Relaxed point defects in Ni2V2O7 (P21/c)

Each is one defect in a periodic cell, named by the atoms that it adds and removes. Nearby atoms may have rearranged, and its site needn't be the most stable one. Unless it was free, the lattice is the bulk crystal's, which may come from another functional.

One O vacancy (Ni16O55V16, net moment 2 μB), relaxed in r2SCAN:
87
Lattice="-4.8987 0 -9.1765 6.4982 -8.2495 0.009 -17.895 0 -9.1945" pbc="T T T"
O -19.249 -3.105 -17.374
O -20.952 -1.005 -16.995
Ni -14.648 -7.298 -16.721
O -16.902 -3.418 -16.027
V -15.542 -4.25 -15.421
O -18.479 -1.169 -15.431
O -14.32 -3.06 -14.884
O -14.175 -7.231 -14.749
V -14.322 -1.167 -14.425
Ni -9.668 -7.233 -14.121
O -15.935 -5.203 -14.051
V -12.933 -6.285 -14.042
O -16.029 -0.954 -14.02
O -11.588 -7.279 -13.679
Ni -18.04 -1.018 -13.466
O -11.717 -3.076 -13.383
O -13.526 -1.062 -12.918
O -13.43 -5.183 -12.623
O -8.75 -3.102 -12.363
O -9.231 -7.076 -12.146
Ni -8.936 -5.055 -12.113
V -12.181 -3.975 -12.034
O -10.827 -4.825 -11.453
O -17.675 -0.722 -11.495
O -11.217 -0.74 -11.446
V -9.83 -8.106 -10.928
V -3.375 -8.134 -10.854
Ni -13.131 -0.944 -10.868
O -6.26 -2.961 -10.829
O -12.838 -2.948 -10.843
O -6.773 -7.238 -10.59
O -15.125 -1.138 -10.381
O -8.668 -1.091 -10.198
O -8.483 -5.151 -10.15
O -10.232 -7.17 -9.572
O -3.804 -7.168 -9.534
V -7.224 -6.108 -9.481
Ni -10.404 -5.127 -9.477
Ni -3.903 -5.115 -9.502
V -0.713 -6.13 -9.439
O -10.454 -3.112 -9.186
O -3.953 -3.135 -9.21
O -12.363 -5.112 -9.099
O -5.877 -5.109 -9.133
V -15.593 -2.144 -8.899
Ni -12.437 -3.129 -8.834
Ni -5.918 -3.097 -8.817
V -9.138 -2.12 -8.763
O -12.589 -1.09 -8.837
O -6.127 -1.121 -8.794
O -7.89 -3.106 -8.188
O -7.715 -7.164 -8.053
O -1.228 -7.152 -8.036
Ni -3.251 -7.284 -7.562
O -10.037 -5.275 -7.479
O -3.534 -5.293 -7.523
O -9.612 -1.046 -7.522
V -12.99 -0.148 -7.484
V -6.491 -0.174 -7.375
O -5.157 -7.493 -6.934
O 1.383 -7.526 -6.874
O -5.515 -3.41 -6.845
V -4.145 -4.264 -6.307
Ni -7.411 -3.245 -6.194
Ni -0.888 -3.192 -6.217
O -7.329 -1.219 -6.135
O -7.522 -5.19 -5.969
O -1.081 -5.174 -5.957
O -2.908 -3.042 -5.73
O -2.779 -7.355 -5.556
Ni 1.798 -7.257 -4.93
V -1.523 -6.285 -4.85
O -4.511 -5.205 -4.949
O -4.738 -1 -4.667
O -0.176 -7.256 -4.512
V -3.376 -1.982 -4.29
O -0.336 -3.039 -4.222
Ni -6.674 -1.052 -4.235
O -2.117 -1.05 -3.606
O -1.965 -5.218 -3.429
O 2.161 -7.159 -2.922
Ni 2.492 -5.221 -2.907
V -0.739 -3.964 -2.861
O 0.659 -4.779 -2.304
Ni -1.679 -0.943 -1.582
O 4.662 -7.242 -1.372
O 2.918 -5.179 -0.976
